Relaxed structures from a DFT study of Hf in place of Zr at the head-to-tail 90° domain wall on (011) in polar orthorhombic (Pca21) Hf0.5Zr0.5O2

They can include metastable forms and reference structures, such as a clean host or a free molecule. Learned potentials proposed many of the starting structures, and made any amorphous part.

The defect with the wall at one place (Hf45O176Zr43), relaxed in r2SCAN+rVV10:
264
Lattice="7.1427 5.2514 0 0 10.5027 0 3.5713 -0.0123 39.4817" pbc="T T T"
O 1.458 3.402 0.299
O 1.458 8.653 0.299
O 4.919 3.737 0.775
O 1.532 6.097 0.792
O 4.919 8.988 0.775
O 1.532 11.349 0.792
Zr 3.199 2.502 0.929
Zr 3.199 7.753 0.929
Zr 6.737 7.96 0.86
Zr 6.737 13.211 0.86
O 5.064 6.365 0.988
O 5.064 11.616 0.988
O 6.822 9.709 2.174
O 6.822 14.96 2.174
O 2.982 4.113 2.494
O 2.982 9.364 2.494
Hf 4.873 5.068 2.623
O 7.174 7.106 2.634
Hf 4.873 10.319 2.623
O 7.174 12.357 2.634
O 3.192 6.705 2.739
O 3.192 11.957 2.739
Hf 1.347 5.423 2.767
Hf 1.347 10.674 2.767
O 4.976 8.589 3.874
O 4.976 13.841 3.874
Zr 3.024 2.783 4.424
O 1.177 3.825 4.356
O 5.411 5.959 4.364
Zr 3.024 8.034 4.424
O 1.177 9.077 4.356
O 5.411 11.21 4.364
O 1.436 1.196 4.622
O 1.436 6.448 4.622
Zr 6.68 7.719 4.569
Zr 6.681 12.97 4.569
O 3.197 4.54 5.676
O 3.197 9.791 5.676
O 3.691 7.172 6.145
O 6.492 9.305 6.141
O 3.691 12.424 6.145
O 6.492 14.556 6.141
Hf 1.215 5.081 6.213
Hf 1.215 10.332 6.213
Hf 4.893 5.416 6.345
Hf 4.893 10.668 6.345
O 6.762 6.652 6.41
O 6.762 11.903 6.41
O 1.395 3.33 7.423
O 1.395 8.581 7.423
O 4.699 3.85 7.936
O 1.876 5.946 7.928
O 4.699 9.101 7.936
O 1.876 11.197 7.928
Zr 6.553 8.04 8.015
Zr 6.553 13.292 8.015
Zr 3.092 2.464 8.128
Zr 3.092 7.716 8.129
O 4.968 6.461 8.207
O 4.968 11.712 8.207
O 6.749 4.552 9.243
O 6.749 9.803 9.244
O 2.897 4.047 9.721
O 7.26 7.176 9.719
O 2.897 9.299 9.721
O 7.26 12.427 9.719
Hf 4.755 5.089 9.79
Hf 4.755 10.341 9.79
Hf 1.308 5.417 9.92
Hf 1.308 10.669 9.919
O 3.167 6.653 9.989
O 3.167 11.904 9.989
O 4.947 3.336 11
O 4.946 8.588 11
O 1.117 3.85 11.508
O 5.424 5.951 11.5
O 1.117 9.102 11.509
O 5.422 11.203 11.502
Zr 2.963 2.784 11.59
Zr 2.962 8.036 11.589
Zr 6.644 7.724 11.705
Zr 6.645 12.975 11.704
O 1.378 1.208 11.786
O 1.377 6.46 11.786
O 3.155 4.524 12.872
O 3.154 9.776 12.878
O 3.658 1.905 13.294
O 6.467 4.054 13.288
O 3.662 7.159 13.29
O 6.467 9.305 13.288
Hf 8.304 10.349 13.371
Hf 8.303 15.603 13.372
Hf 4.87 5.405 13.499
Hf 4.871 10.655 13.501
O 6.702 6.666 13.556
O 6.702 11.916 13.558
O 1.336 3.369 14.626
O 1.334 8.623 14.627
O 1.734 0.756 15.082
O 4.755 3.816 15.091
O 1.747 6.005 15.073
O 4.758 9.065 15.091
Zr 6.544 7.99 15.197
Zr 6.541 13.246 15.191
Zr 3.068 2.509 15.264
Zr 3.068 7.763 15.26
O 4.932 6.417 15.362
O 4.928 11.668 15.366
O 6.729 4.428 16.67
O 6.733 9.684 16.656
O 2.938 4.115 16.76
O 2.94 9.368 16.763
O 7.109 7.079 16.93
O 7.122 12.326 16.911
Hf 4.72 5.102 16.982
Hf 4.723 10.347 16.984
O 3.049 1.475 17.073
Hf 8.462 5.395 17.09
O 3.055 6.728 17.066
Hf 8.466 10.645 17.082
O 4.931 3.392 18.254
O 4.949 8.636 18.253
O 4.836 6.082 18.75
O 8.604 8.98 18.726
O 4.849 11.338 18.746
O 8.613 14.239 18.729
Hf 6.804 7.958 18.825
Zr 6.796 13.207 18.814
Zr 3.188 2.498 18.882
Zr 3.197 7.747 18.881
O 8.468 11.612 18.941
O 8.449 6.369 18.95
O 6.705 4.451 20.129
O 6.705 9.696 20.117
O 3.399 4.107 20.447
O 3.404 9.357 20.446
Hf 8.654 5.061 20.576
O 6.346 7.102 20.58
Hf 8.653 10.315 20.575
O 6.355 12.347 20.585
O 3.192 1.446 20.691
Hf 5.037 5.416 20.72
O 3.19 6.701 20.695
Hf 5.039 10.666 20.718
O 8.547 8.581 21.823
O 8.55 13.834 21.827
O 5.205 3.818 22.307
O 8.112 5.951 22.315
O 5.207 9.072 22.306
O 8.11 11.2 22.316
Zr 3.357 2.776 22.375
Zr 3.359 8.028 22.376
Zr 6.844 7.711 22.518
Zr 6.845 12.964 22.521
O 4.947 6.442 22.575
O 4.946 11.693 22.573
O 3.183 4.534 23.626
O 3.184 9.786 23.627
O 2.686 1.915 24.096
O 7.032 4.046 24.093
O 2.686 7.166 24.096
O 7.032 9.297 24.092
Hf 5.166 5.073 24.165
Hf 5.166 10.325 24.164
Hf 8.63 5.41 24.297
Hf 8.63 10.661 24.297
O 6.761 6.644 24.361
O 6.761 11.896 24.361
O 4.984 3.321 25.371
O 4.983 8.572 25.37
O 4.5 5.938 25.878
O 8.824 9.096 25.888
O 4.5 11.19 25.878
O 8.824 14.348 25.888
Zr 6.968 8.035 25.965
Zr 6.969 13.286 25.966
Zr 3.287 2.456 26.08
Zr 3.287 7.708 26.079
O 8.553 6.455 26.16
O 8.552 11.706 26.16
O 6.77 4.55 27.188
O 6.77 9.801 27.188
O 3.484 4.037 27.671
Hf 8.767 5.08 27.741
O 6.254 7.173 27.669
O 3.484 9.288 27.67
Hf 8.766 10.331 27.741
O 6.254 12.424 27.67
O 3.208 1.392 27.942
Hf 5.069 5.413 27.87
O 3.208 6.643 27.941
Hf 5.069 10.664 27.87
O 8.567 8.573 28.937
O 8.567 13.824 28.936
Zr 3.415 2.783 29.538
O 5.271 3.85 29.462
O 8.084 5.94 29.452
Zr 3.415 8.035 29.538
O 5.271 9.101 29.462
O 8.084 11.191 29.452
O 4.997 6.457 29.736
Zr 6.872 7.71 29.654
O 4.997 11.709 29.736
Zr 6.872 12.961 29.654
O 3.214 4.548 30.764
O 3.214 9.8 30.763
O 7.068 4.04 31.246
O 9.842 7.173 31.243
O 7.068 9.291 31.246
O 9.842 12.424 31.243
Hf 5.21 5.084 31.316
Hf 5.21 10.335 31.316
Hf 8.656 5.413 31.444
Hf 8.656 10.665 31.444
O 6.796 6.645 31.516
O 6.796 11.897 31.516
O 5.015 3.33 32.521
O 5.015 8.581 32.521
O 4.536 5.944 33.025
O 8.846 9.098 33.034
O 4.536 11.196 33.025
O 8.846 14.349 33.034
Zr 7 8.031 33.114
Zr 7 13.282 33.114
Zr 3.317 2.466 33.228
Zr 3.317 7.718 33.228
O 8.584 6.456 33.311
O 8.584 11.707 33.311
O 6.806 4.521 34.396
O 6.806 9.772 34.396
O 3.494 4.048 34.813
O 6.297 7.155 34.816
O 3.494 9.299 34.813
O 6.297 12.406 34.816
Hf 8.799 5.093 34.896
Hf 8.799 10.345 34.896
Hf 5.09 5.4 35.025
Hf 5.09 10.652 35.025
O 3.257 1.408 35.082
O 3.257 6.659 35.082
O 8.625 8.616 36.149
O 8.625 13.867 36.149
O 5.204 3.813 36.617
O 8.213 5.999 36.6
O 5.204 9.064 36.617
O 8.213 11.25 36.6
Zr 3.418 2.738 36.717
Zr 3.418 7.989 36.716
Zr 6.892 7.755 36.788
Zr 6.892 13.007 36.788
O 5.028 6.414 36.889
O 5.028 11.665 36.889
O 10.372 9.672 38.194
O 10.372 14.923 38.194
O 7.022 4.109 38.284
O 7.022 9.361 38.284
O 9.979 7.067 38.437
O 9.979 12.319 38.437
Hf 5.24 5.095 38.508
Hf 5.24 10.347 38.508
Hf 8.636 5.386 38.61
O 6.903 6.719 38.596
Hf 8.636 10.638 38.61
O 6.903 11.971 38.596

The defect with the wall at one place (Hf45O176Zr43), relaxed in r2SCAN+rVV10:
264
Lattice="7.1427 5.2514 0 0 10.5027 0 3.5713 -0.0123 39.4817" pbc="T T T"
O 1.462 3.401 0.308
O 1.462 8.652 0.308
O 4.924 3.736 0.783
O 1.538 6.096 0.8
O 4.924 8.987 0.783
O 1.538 11.347 0.8
Zr 3.205 2.501 0.938
Zr 3.205 7.752 0.938
Zr 6.743 7.959 0.869
Zr 6.743 13.21 0.869
O 5.069 6.364 0.996
O 5.069 11.615 0.996
O 6.829 9.709 2.183
O 6.828 14.96 2.183
O 2.989 4.112 2.503
O 2.989 9.364 2.503
Hf 4.88 5.067 2.632
O 7.181 7.105 2.643
Hf 4.88 10.319 2.632
O 7.181 12.357 2.642
O 3.2 6.705 2.748
O 3.199 11.956 2.748
Hf 1.353 5.422 2.775
Hf 1.353 10.673 2.775
O 4.984 8.588 3.882
O 4.984 13.84 3.882
Zr 3.032 2.782 4.432
O 1.185 3.825 4.364
O 5.42 5.958 4.372
Zr 3.033 8.034 4.432
O 1.185 9.077 4.364
O 5.42 11.209 4.372
O 1.444 1.196 4.631
O 1.444 6.447 4.631
Zr 6.689 7.718 4.578
Zr 6.689 12.97 4.578
O 3.207 4.54 5.684
O 3.207 9.791 5.684
O 6.501 9.304 6.149
O 6.501 14.556 6.149
Hf 1.225 5.08 6.221
O 3.703 7.173 6.153
Hf 1.225 10.331 6.221
O 3.703 12.424 6.153
Hf 4.903 5.416 6.354
O 6.772 6.651 6.418
Hf 4.903 10.668 6.353
O 6.772 11.902 6.418
O 1.406 3.328 7.428
O 1.406 8.579 7.428
O 4.709 3.851 7.945
O 1.89 5.944 7.935
O 4.709 9.103 7.945
O 1.89 11.196 7.935
Zr 6.564 8.042 8.023
Zr 6.564 13.293 8.023
Zr 3.103 2.463 8.136
Zr 3.103 7.714 8.136
O 4.98 6.461 8.216
O 4.98 11.713 8.216
O 6.762 4.556 9.245
O 6.762 9.808 9.246
O 2.906 4.043 9.727
O 7.278 7.179 9.726
O 2.905 9.295 9.727
O 7.279 12.431 9.726
Hf 4.766 5.087 9.798
Hf 4.766 10.338 9.798
Hf 1.321 5.419 9.927
Hf 1.321 10.671 9.926
O 3.182 6.65 9.998
O 3.182 11.901 9.998
O 4.966 3.328 10.993
O 4.965 8.58 10.994
O 1.12 3.856 11.518
O 5.449 5.947 11.508
O 1.119 9.108 11.519
O 5.448 11.198 11.509
Zr 2.975 2.79 11.595
Zr 2.974 8.042 11.595
Zr 6.66 7.717 11.711
Zr 6.661 12.967 11.711
O 1.393 1.212 11.793
O 1.393 6.464 11.793
O 3.176 4.555 12.82
O 3.176 9.807 12.821
O 3.69 1.928 13.3
O 6.464 4.046 13.302
O 3.691 7.18 13.298
O 6.465 9.297 13.301
Hf 8.323 10.341 13.372
Hf 8.322 15.594 13.372
Hf 4.877 5.42 13.5
Hf 4.878 10.67 13.501
O 6.737 6.653 13.572
O 6.736 11.904 13.573
O 1.377 3.336 14.578
O 1.375 8.588 14.578
O 1.849 0.702 15.085
O 4.686 3.854 15.091
O 1.857 5.951 15.08
O 4.687 9.103 15.088
Zr 6.534 8.037 15.173
Zr 6.532 13.289 15.17
Zr 3.074 2.473 15.285
Zr 3.074 7.725 15.283
O 4.949 6.462 15.366
O 4.947 11.714 15.368
O 6.729 9.788 16.434
O 6.728 4.529 16.45
O 2.897 4.056 16.872
O 7.227 7.168 16.882
O 2.898 9.307 16.871
O 7.238 12.415 16.87
Hf 4.736 5.102 16.952
Hf 4.738 10.349 16.951
O 3.131 1.415 17.14
Hf 8.442 5.409 17.081
O 3.135 6.665 17.137
Hf 8.443 10.657 17.078
O 4.909 3.373 18.206
O 4.923 8.618 18.199
O 5.334 6.012 18.652
O 8.313 9.063 18.663
O 5.324 11.257 18.652
O 8.332 14.322 18.671
Zr 2.968 2.748 18.769
Hf 6.644 7.753 18.846
Zr 2.979 7.997 18.767
Zr 6.643 13.013 18.84
O 8.493 6.425 18.945
O 8.507 11.67 18.942
O 3.157 4.433 20.235
O 3.162 9.679 20.246
O 6.512 4.115 20.338
O 6.505 9.358 20.324
O 3.553 1.823 20.488
O 3.56 7.076 20.488
Hf 8.293 5.099 20.561
O 6.627 6.729 20.648
Hf 8.286 10.348 20.557
O 6.63 11.973 20.648
Hf 4.896 5.393 20.661
Hf 4.898 10.643 20.661
O 8.504 8.643 21.828
O 8.506 13.895 21.832
O 5.041 3.729 22.306
O 8.427 6.088 22.326
O 5.046 8.982 22.308
O 8.425 11.336 22.324
Zr 3.224 2.7 22.394
Zr 3.227 7.954 22.393
O 4.897 6.357 22.522
Zr 6.763 7.742 22.464
O 4.896 11.609 22.521
Zr 6.763 12.996 22.462
O 3.139 4.449 23.707
O 3.14 9.702 23.707
O 6.979 4.104 24.026
O 6.981 9.355 24.028
O 2.785 1.847 24.168
Hf 5.088 5.059 24.156
O 2.785 7.099 24.166
Hf 5.09 10.312 24.156
Hf 8.615 5.414 24.301
O 6.768 6.695 24.274
Hf 8.614 10.667 24.299
O 6.767 11.948 24.273
O 4.985 3.33 25.407
O 4.985 8.581 25.406
O 4.549 5.95 25.896
O 8.785 9.069 25.889
O 4.55 11.202 25.897
O 8.784 14.321 25.888
Zr 6.937 8.026 25.957
Zr 6.937 13.277 25.957
Zr 3.28 2.46 26.103
Zr 3.281 7.711 26.101
O 8.525 6.44 26.156
O 8.525 11.692 26.155
O 6.764 4.532 27.209
O 6.764 9.784 27.209
O 3.47 4.046 27.674
Hf 8.746 5.073 27.747
O 6.269 7.165 27.678
O 3.469 9.297 27.673
Hf 8.746 10.325 27.746
O 6.269 12.416 27.678
O 3.199 1.392 27.943
Hf 5.068 5.409 27.878
O 3.199 6.644 27.942
Hf 5.068 10.66 27.878
O 8.566 8.574 28.956
O 8.566 13.825 28.956
Zr 3.408 2.782 29.548
O 5.262 3.843 29.47
O 8.084 5.939 29.461
Zr 3.408 8.033 29.547
O 5.262 9.094 29.469
O 8.085 11.19 29.461
O 4.993 6.454 29.74
Zr 6.869 7.709 29.661
O 4.993 11.705 29.741
Zr 6.869 12.96 29.662
O 3.212 4.545 30.777
O 3.212 9.796 30.776
O 7.064 4.04 31.254
Hf 5.206 5.082 31.324
O 9.844 7.169 31.252
O 7.064 9.291 31.254
Hf 5.206 10.334 31.324
O 9.844 12.42 31.252
Hf 8.653 5.41 31.453
O 6.794 6.645 31.522
Hf 8.653 10.662 31.453
O 6.794 11.896 31.523
O 5.014 3.329 32.532
O 5.014 8.581 32.532
O 4.538 5.944 33.034
O 8.844 9.095 33.042
O 4.537 11.195 33.034
O 8.844 14.346 33.042
Zr 6.999 8.028 33.122
Zr 6.999 13.28 33.123
Zr 3.316 2.465 33.238
Zr 3.317 7.716 33.237
O 8.583 6.453 33.319
O 8.583 11.704 33.319
O 6.806 4.518 34.406
O 6.806 9.77 34.406
O 3.494 4.047 34.821
O 6.3 7.152 34.825
O 3.494 9.298 34.822
O 6.3 12.404 34.825
Hf 8.8 5.092 34.905
Hf 8.8 10.343 34.904
Hf 5.091 5.398 35.034
Hf 5.091 10.65 35.034
O 3.258 1.406 35.09
O 3.258 6.658 35.09
O 8.627 8.615 36.159
O 8.627 13.866 36.159
O 5.206 3.811 36.625
O 8.216 5.998 36.609
O 5.206 9.062 36.625
O 8.216 11.249 36.609
Zr 3.42 2.736 36.725
Zr 3.42 7.987 36.725
Zr 6.894 7.754 36.796
Zr 6.894 13.005 36.796
O 5.031 6.412 36.897
O 5.031 11.663 36.897
O 10.375 9.67 38.203
O 10.375 14.921 38.203
O 7.025 4.108 38.292
O 7.025 9.36 38.293
O 9.984 7.065 38.446
O 9.984 12.316 38.446
Hf 5.243 5.094 38.517
Hf 5.243 10.345 38.517
Hf 8.64 5.385 38.619
O 6.907 6.718 38.605
Hf 8.64 10.636 38.619
O 6.907 11.97 38.605

The defect with the wall at one place (Hf45O176Zr43), relaxed in r2SCAN+rVV10:
264
Lattice="7.1427 5.2514 0 0 10.5027 0 3.5713 -0.0123 39.4817" pbc="T T T"
O 1.448 3.399 0.308
O 1.448 8.65 0.308
O 4.907 3.737 0.781
O 1.53 6.093 0.801
O 4.908 8.988 0.781
O 1.53 11.344 0.801
Zr 3.189 2.499 0.939
Zr 3.189 7.75 0.939
Zr 6.726 7.961 0.868
Zr 6.726 13.212 0.868
O 5.054 6.364 0.996
O 5.054 11.616 0.996
O 6.814 9.71 2.181
O 6.814 14.961 2.181
O 2.975 4.11 2.504
O 2.975 9.362 2.503
Hf 4.866 5.067 2.632
O 7.171 7.107 2.641
Hf 4.866 10.319 2.632
O 7.171 12.358 2.641
O 3.188 6.703 2.749
O 3.188 11.954 2.749
Hf 1.34 5.421 2.775
Hf 1.34 10.672 2.775
O 4.973 8.588 3.881
O 4.973 13.839 3.881
Zr 3.021 2.782 4.432
O 1.173 3.825 4.364
O 5.41 5.957 4.371
Zr 3.021 8.033 4.432
O 1.173 9.077 4.364
O 5.41 11.208 4.371
O 1.433 1.196 4.63
O 1.433 6.447 4.63
Zr 6.677 7.718 4.577
Zr 6.678 12.97 4.577
O 3.197 4.54 5.683
O 3.197 9.791 5.682
O 6.491 9.303 6.149
O 6.491 14.555 6.149
Hf 1.215 5.079 6.221
O 3.694 7.173 6.153
Hf 1.215 10.331 6.221
O 3.694 12.424 6.153
Hf 4.893 5.416 6.353
O 6.762 6.65 6.418
Hf 4.893 10.668 6.352
O 6.762 11.902 6.418
O 1.398 3.327 7.427
O 1.398 8.578 7.426
O 4.7 3.851 7.944
O 1.883 5.943 7.934
O 4.7 9.102 7.944
O 1.883 11.195 7.934
Zr 6.556 8.041 8.022
Zr 6.556 13.292 8.022
Zr 3.095 2.462 8.136
Zr 3.095 7.714 8.136
O 4.972 6.461 8.216
O 4.972 11.712 8.216
O 6.756 4.556 9.243
O 6.756 9.808 9.244
O 2.899 4.042 9.727
O 7.274 7.179 9.726
O 2.898 9.294 9.727
O 7.274 12.431 9.725
Hf 4.76 5.085 9.797
Hf 4.76 10.337 9.797
Hf 1.315 5.418 9.926
Hf 1.315 10.67 9.926
O 3.176 6.649 9.998
O 3.176 11.9 9.998
O 4.961 3.326 10.99
O 4.96 8.578 10.99
O 1.114 3.857 11.518
O 5.447 5.945 11.507
O 1.113 9.109 11.518
O 5.446 11.196 11.507
Zr 2.97 2.79 11.594
Zr 2.969 8.042 11.593
Zr 6.655 7.714 11.71
Zr 6.656 12.965 11.71
O 1.389 1.212 11.793
O 1.389 6.463 11.793
O 3.173 4.558 12.813
O 3.173 9.81 12.815
O 3.692 1.93 13.299
O 6.457 4.042 13.3
O 3.693 7.182 13.297
O 6.458 9.293 13.299
Hf 8.318 10.338 13.371
Hf 8.317 15.59 13.371
Hf 4.874 5.421 13.498
Hf 4.875 10.671 13.499
O 6.736 6.649 13.572
O 6.735 11.901 13.572
O 1.379 3.327 14.564
O 1.378 8.58 14.564
O 1.859 0.697 15.083
O 4.673 3.859 15.092
O 1.866 5.946 15.079
O 4.675 9.108 15.09
Zr 6.53 8.041 15.169
Zr 6.528 13.294 15.166
Zr 3.074 2.466 15.282
Zr 3.074 7.717 15.28
O 4.949 6.465 15.364
O 4.947 11.716 15.366
O 6.733 4.558 16.389
O 6.735 9.814 16.379
O 2.879 4.048 16.876
Hf 4.738 5.093 16.945
O 7.241 7.186 16.882
O 2.882 9.299 16.875
Hf 4.74 10.339 16.945
O 7.25 12.434 16.869
O 3.15 1.401 17.146
Hf 8.433 5.422 17.072
O 3.153 6.653 17.143
Hf 8.434 10.671 17.07
O 4.934 3.339 18.149
O 4.947 8.587 18.149
O 5.422 5.96 18.65
Zr 2.945 2.788 18.74
Zr 2.954 8.039 18.738
O 8.233 9.099 18.656
O 5.416 11.205 18.651
O 8.247 14.357 18.66
O 8.498 6.468 18.939
Hf 6.637 7.718 18.857
O 8.508 11.713 18.936
Zr 6.633 12.977 18.854
O 3.141 4.532 20.011
O 3.143 9.782 20.017
O 3.652 1.911 20.44
O 6.456 4.055 20.439
O 3.654 7.163 20.441
O 6.452 9.297 20.427
Hf 8.292 5.1 20.52
Hf 8.289 10.349 20.518
Hf 4.859 5.409 20.647
Hf 4.861 10.656 20.647
O 6.691 6.67 20.701
O 6.694 11.914 20.708
O 8.469 8.621 21.769
O 8.469 13.872 21.772
O 4.743 3.82 22.238
O 8.881 6.004 22.224
O 4.746 9.071 22.24
O 8.886 11.253 22.221
Zr 6.532 7.994 22.339
Zr 6.531 13.248 22.34
Zr 3.059 2.508 22.412
Zr 3.059 7.76 22.411
O 4.924 6.419 22.512
O 4.921 11.672 22.512
O 6.721 4.429 23.812
O 6.722 9.68 23.811
O 2.929 4.112 23.912
O 2.929 9.364 23.911
Hf 4.711 5.102 24.132
O 7.118 7.075 24.059
Hf 4.712 10.353 24.131
O 7.118 12.326 24.058
O 3.05 1.47 24.221
Hf 8.458 5.39 24.233
O 3.051 6.722 24.22
Hf 8.458 10.643 24.231
O 4.924 3.398 25.405
O 4.924 8.649 25.405
O 4.858 6.095 25.895
O 8.602 8.978 25.881
O 4.86 11.346 25.895
O 8.602 14.23 25.88
Zr 3.18 2.498 26.032
Zr 3.18 7.749 26.032
Zr 6.784 7.948 25.967
Zr 6.784 13.199 25.967
O 8.46 6.356 26.092
O 8.46 11.607 26.091
O 6.702 4.446 27.282
O 6.702 9.698 27.282
O 3.398 4.109 27.598
O 3.398 9.361 27.597
Hf 8.649 5.062 27.729
O 6.358 7.093 27.741
Hf 8.649 10.313 27.728
O 6.358 12.345 27.742
O 3.193 1.45 27.841
O 3.192 6.702 27.841
Hf 5.035 5.415 27.87
Hf 5.035 10.667 27.87
O 8.55 8.585 28.983
O 8.551 13.837 28.984
Zr 3.358 2.773 29.529
O 5.205 3.815 29.46
O 8.123 5.954 29.47
Zr 3.358 8.025 29.529
O 5.204 9.067 29.46
O 8.123 11.206 29.471
O 4.949 6.439 29.726
Zr 6.846 7.714 29.676
O 4.949 11.69 29.726
Zr 6.846 12.965 29.676
O 3.189 4.527 30.79
O 3.189 9.778 30.79
O 7.032 4.051 31.247
O 7.032 9.302 31.247
Hf 5.168 5.077 31.319
O 9.844 7.161 31.252
Hf 5.168 10.328 31.319
O 9.844 12.413 31.252
Hf 8.636 5.408 31.452
O 6.769 6.647 31.514
Hf 8.636 10.659 31.452
O 6.769 11.899 31.514
O 4.997 3.332 32.543
O 4.997 8.583 32.543
O 4.523 5.944 33.034
O 8.818 9.088 33.04
O 4.523 11.195 33.034
O 8.818 14.34 33.04
Zr 6.974 8.027 33.123
Zr 6.974 13.279 33.123
Zr 3.296 2.465 33.235
Zr 3.297 7.716 33.235
O 8.563 6.45 33.314
O 8.563 11.701 33.314
O 6.788 4.514 34.412
O 6.788 9.766 34.412
O 3.473 4.048 34.819
O 6.286 7.148 34.825
O 3.473 9.3 34.82
O 6.286 12.399 34.825
Hf 8.779 5.091 34.904
Hf 8.779 10.343 34.904
Hf 5.071 5.396 35.033
Hf 5.071 10.647 35.033
O 3.24 1.408 35.087
O 3.24 6.659 35.087
O 8.61 8.616 36.162
O 8.61 13.867 36.162
O 5.186 3.807 36.624
O 8.204 5.999 36.609
O 5.186 9.059 36.624
O 8.204 11.251 36.609
Zr 3.401 2.733 36.725
Zr 3.401 7.985 36.724
Zr 6.877 7.754 36.796
Zr 6.876 13.005 36.796
O 5.013 6.409 36.895
O 5.013 11.66 36.895
O 10.359 9.666 38.207
O 10.359 14.918 38.207
O 7.008 4.11 38.289
O 7.008 9.361 38.289
O 9.973 7.062 38.447
O 9.973 12.313 38.447
Hf 5.226 5.093 38.517
Hf 5.226 10.344 38.517
Hf 8.624 5.385 38.619
O 6.893 6.72 38.603
Hf 8.624 10.636 38.619
O 6.893 11.972 38.603
